Relaxed surfaces of CaHf7O15 (P1)

Miller indices refer to the conventional cell with roughly a = 7.2 Å, b = 7.3 Å, c = 10.2 Å, alpha = 90.6°, beta = 90.6°, gamma = 90.1°. A slab's termination, or an adsorbate's site, needn't be the most stable one. Unless it was free, the lattice is the bulk crystal's, which may come from another functional.

A (10-1) slab (4 Ca, 28 Hf and 60 O atoms), relaxed in r2SCAN with the first 40 atoms held:
92
Lattice="7.3188 0 0 -0.1305 12.42 0 0 0 25.7313" pbc="T T F"
O 5.407 5.306 10.732
O 3.877 8.337 10.664
Hf 1.906 7.356 11.245
Hf 1.568 0.992 11.291
Hf 5.506 0.995 11.341
Ca -0.015 4.121 11.309
Hf 3.633 4.31 11.312
Hf 5.567 7.28 11.276
Hf -0.072 10.348 11.44
Hf 3.777 10.257 11.389
O 2.109 2.917 11.728
O 1.821 9.406 11.701
O 3.561 0.053 11.801
O 5.096 2.875 11.923
O 0.206 6.482 12.001
O 3.499 6.296 12.053
O 7.045 12.418 12.133
O 5.507 9.387 12.314
O 3.584 4.206 13.427
O 5.535 6.951 13.417
O 0.224 10.412 13.468
O 1.42 1.338 13.61
O 1.89 7.456 13.609
O 3.5 10.144 13.552
O 7.193 4.156 13.762
O 5.765 1.289 13.854
Hf 3.645 6.262 14.114
Hf 1.877 3.221 14.228
Hf 0.145 6.368 14.18
Ca 3.721 0.082 14.274
Hf 5.263 3.211 14.287
Hf 1.765 9.426 14.324
Hf -0.117 12.329 14.274
Hf 5.396 9.232 14.413
O 7.184 8.303 14.882
O 5.559 11.184 14.909
O 2.006 5.38 15.095
O 1.662 11.539 15.135
O 3.505 2.338 15.155
O 3.923 7.976 15.198
O 0.396 6.555 7.296
O 3.632 0.059 7.407
O 5.563 2.897 7.549
O 1.841 3.16 7.586
O 3.587 5.757 7.726
O 1.203 9.819 7.761
O 5.678 9.69 7.915
O 7.201 0.177 7.977
Hf 3.678 2.091 8.135
Hf 1.686 5.398 8.318
Hf -0.041 8.267 8.313
Hf 0.122 2.264 8.37
Ca 3.74 8.33 8.362
Hf 1.76 11.598 8.392
Hf 5.155 11.556 8.459
Hf 5.299 5.016 8.604
O 7.236 4.298 8.951
O 5.633 7.029 8.975
O 1.722 7.463 9.211
O 2.107 1.263 9.278
O 3.401 10.661 9.297
O 4.886 1.044 9.447
O 3.96 3.661 9.409
O 1.105 11.529 10.284
O 7.201 1.926 10.413
O 2.013 5.269 10.357
O 7.002 8.593 10.389
O 5.554 11.219 10.48
O 4.897 5.15 15.309
O 1.165 3.128 16.102
O 7.048 0.497 16.214
O 5.713 2.963 16.334
O 7.178 5.974 16.29
O 1.922 9.31 16.327
O 3.789 12.383 16.587
O 5.36 9.467 16.67
Hf 5.629 11.502 17.038
Hf 1.596 5.039 17.11
Hf 3.838 1.97 17.207
Hf 5.512 5.062 17.189
Ca -0.035 8.226 17.214
Hf 1.954 11.346 17.201
Hf 3.609 8.37 17.27
Hf -0.003 2.096 17.447
O 3.507 4.051 17.612
O 2.133 6.904 17.663
O 1.941 1.16 17.832
O 5.019 6.898 17.805
O 0.093 10.874 17.851
O 5.532 1.212 18.199
O -0.039 4.15 18.163
O 3.306 10.19 18.199

A (101) slab (4 Ca, 28 Hf and 60 O atoms), relaxed in r2SCAN with the first 39 atoms held:
92
Lattice="7.3188 0 0 -0.1026 12.5352 0 0 0 25.6442" pbc="T T F"
O 7.081 6.379 10.638
O 1.718 9.745 10.616
O 5.405 9.162 10.803
O 3.286 12.471 10.961
Hf 3.674 10.325 11.313
Ca 7.187 4.157 11.357
Hf 5.294 7.131 11.358
Hf 7.144 10.306 11.417
Hf 5.146 1.046 11.494
Hf 1.761 1.105 11.484
Hf 3.517 4.217 11.536
Hf 1.663 7.281 11.511
O 3.397 8.248 11.93
O 5.447 11.526 11.877
O 3.467 2.189 12.144
O 1.862 5.378 12.106
O 0.985 11.843 12.1
O 7.077 1.857 12.21
O 0.122 8.417 12.154
O 5.29 5.096 12.281
O 5.456 7.316 13.363
O 3.328 10.676 13.541
O 6.942 10.345 13.6
O 4.781 0.707 13.673
O 3.382 4.183 13.655
O 1.89 1.009 13.808
O 0.089 4.293 13.813
O 1.56 7.222 13.773
Hf 7.099 8.297 14.23
Hf 3.529 2.229 14.312
Hf 5.45 5.243 14.323
Hf 5.273 11.425 14.275
Hf 1.335 11.471 14.255
Hf 0.028 2.202 14.434
Hf 1.789 5.298 14.384
Ca 3.487 8.356 14.394
O 5.419 3.115 14.728
O 7.07 0.059 14.794
O 3.76 6.174 15.114
O 5.7 11.159 7.339
O 7.095 2.021 7.633
O 3.412 8.356 7.665
O 4.678 4.815 7.793
O 1.47 11.304 7.81
O 1.836 5.182 7.99
O 0.126 8.517 7.964
O 3.35 2.37 8.085
Hf 7.014 12.419 8.266
Hf 3.581 6.371 8.394
Hf 1.453 3.059 8.526
Hf 5.341 3.052 8.478
Hf 1.892 9.454 8.527
Hf 5.523 9.494 8.487
Ca 3.41 0.038 8.575
Hf 0.112 6.4 8.687
O 5.467 7.272 8.851
O 7.031 4.28 8.977
O 3.787 10.39 9.257
O 1.821 7.311 9.448
O 5.587 0.779 9.459
O 1.243 0.96 9.518
O 6.814 10.793 9.515
O 3.827 5.963 10.4
O 5.022 3.134 10.457
O 1.891 3.27 10.487
O 1.769 3.105 15.3
O 6.891 6.521 15.312
O 5.462 9.224 15.304
O 1.26 9.43 15.262
O 3.807 1.65 16.194
O 1.853 11.753 16.25
O 4.814 11.549 16.272
O 7.046 2.243 16.528
O 1.739 5.52 16.471
O 5.451 4.94 16.624
O 3.279 8.26 16.781
Hf 5.146 2.832 17.122
Hf 3.773 6.125 17.071
Hf 1.596 9.488 17.247
Hf 5.039 9.468 17.231
Ca 7.121 0.011 17.254
Hf 7.181 6.162 17.336
Hf 1.579 3.198 17.387
Hf 3.452 0.035 17.492
O 6.932 10.187 17.672
O 3.456 4.012 17.802
O 5.403 7.329 17.759
O 0.909 7.746 17.919
O 1.911 1.314 18.087
O 3.314 10.516 18.14
O 5.083 1.151 18.252
O 0.228 4.364 18.266

A (100) slab (4 Ca, 28 Hf and 60 O atoms), relaxed in r2SCAN with the first 34 atoms held:
92
Lattice="7.3188 0 0 -0.1166 10.1909 0 0 0 29.8082" pbc="T T F"
O 7.07 8.747 12.85
O 3.431 6.458 12.925
O 7.184 1.273 13.017
O 3.5 3.545 13.001
O 3.923 0.824 13.085
O 0.224 3.812 13.088
Hf 1.438 7.519 13.053
Hf 5.376 7.492 13.096
Hf 5.396 2.302 13.174
Hf 1.765 2.513 13.214
O 7.045 6.22 13.163
O 1.979 8.834 14.525
O 5.559 3.605 14.71
O 4.966 8.686 14.659
O 1.965 1.297 14.793
Hf 7.201 4.906 14.855
Ca 7.173 10.057 14.881
Hf 3.619 0.018 14.994
Ca 3.59 5.048 14.956
O 5.393 1.166 15.099
O 1.662 3.764 15.099
O 1.289 6.456 15.144
O 5.634 6.274 15.313
O 3.485 1.208 16.748
Hf 1.892 2.539 16.704
Hf 5.553 2.459 16.686
O 6.982 4.038 16.743
Hf 1.747 7.632 16.739
O 3.453 8.899 16.657
O 0.192 1.389 16.814
O 3.863 3.676 16.799
Hf 5.132 7.589 16.78
O 7.063 8.664 16.901
O 3.375 6.375 16.982
O 5.796 3.424 7.599
O 1.585 3.795 7.879
Hf 7.112 4.944 7.872
Ca 3.406 5.278 7.915
O 1.238 6.53 8.1
O 5.601 6.38 8.164
O 3.489 8.885 9.298
O 3.608 1.464 9.384
Hf 5.524 2.6 9.477
Hf 1.955 2.678 9.521
O 0.192 1.61 9.563
O 3.89 3.911 9.571
O 6.931 4.277 9.642
Hf 1.725 7.717 9.641
Hf 5.128 7.644 9.718
O 7.034 8.686 9.843
O 3.358 6.438 9.906
Hf 3.655 0.089 11.001
O 5.547 0.967 10.973
O 1.815 4.015 11.074
Hf 0.141 0.13 11.229
O 5.533 6.194 11.174
O 1.126 6.569 11.171
Hf 3.769 4.91 11.346
O 1.927 1.343 11.413
O 5.501 3.585 11.508
Hf 7.257 4.967 11.476
O 1.908 8.99 11.468
O 4.715 8.642 11.583
O 1.038 6.456 18.224
O 5.509 1.064 18.331
O 5.564 6.14 18.347
Hf 3.503 10.156 18.328
O 1.79 3.874 18.422
Hf -0.001 10.185 18.473
Hf 3.74 4.807 18.589
O 1.866 8.879 18.605
O 1.871 1.211 18.682
O 4.849 8.627 18.68
O 5.475 3.635 18.792
Hf 7.217 4.815 18.803
O 3.396 6.431 19.972
O 7.072 8.679 19.96
Hf 1.477 7.448 20.1
O 3.904 0.634 20.195
O 7.2 1.04 20.222
Hf 5.41 7.417 20.177
Hf 5.455 2.157 20.319
O 3.551 3.326 20.305
Hf 1.738 2.364 20.382
O 0.067 3.5 20.458
O 7.143 6.226 20.514
O 2.027 8.681 21.615
O 4.954 8.595 21.758
Ca 7.181 9.916 21.949
O 2.015 1.225 22.029
Hf 3.554 10.125 21.958
O 5.253 1.26 22.193
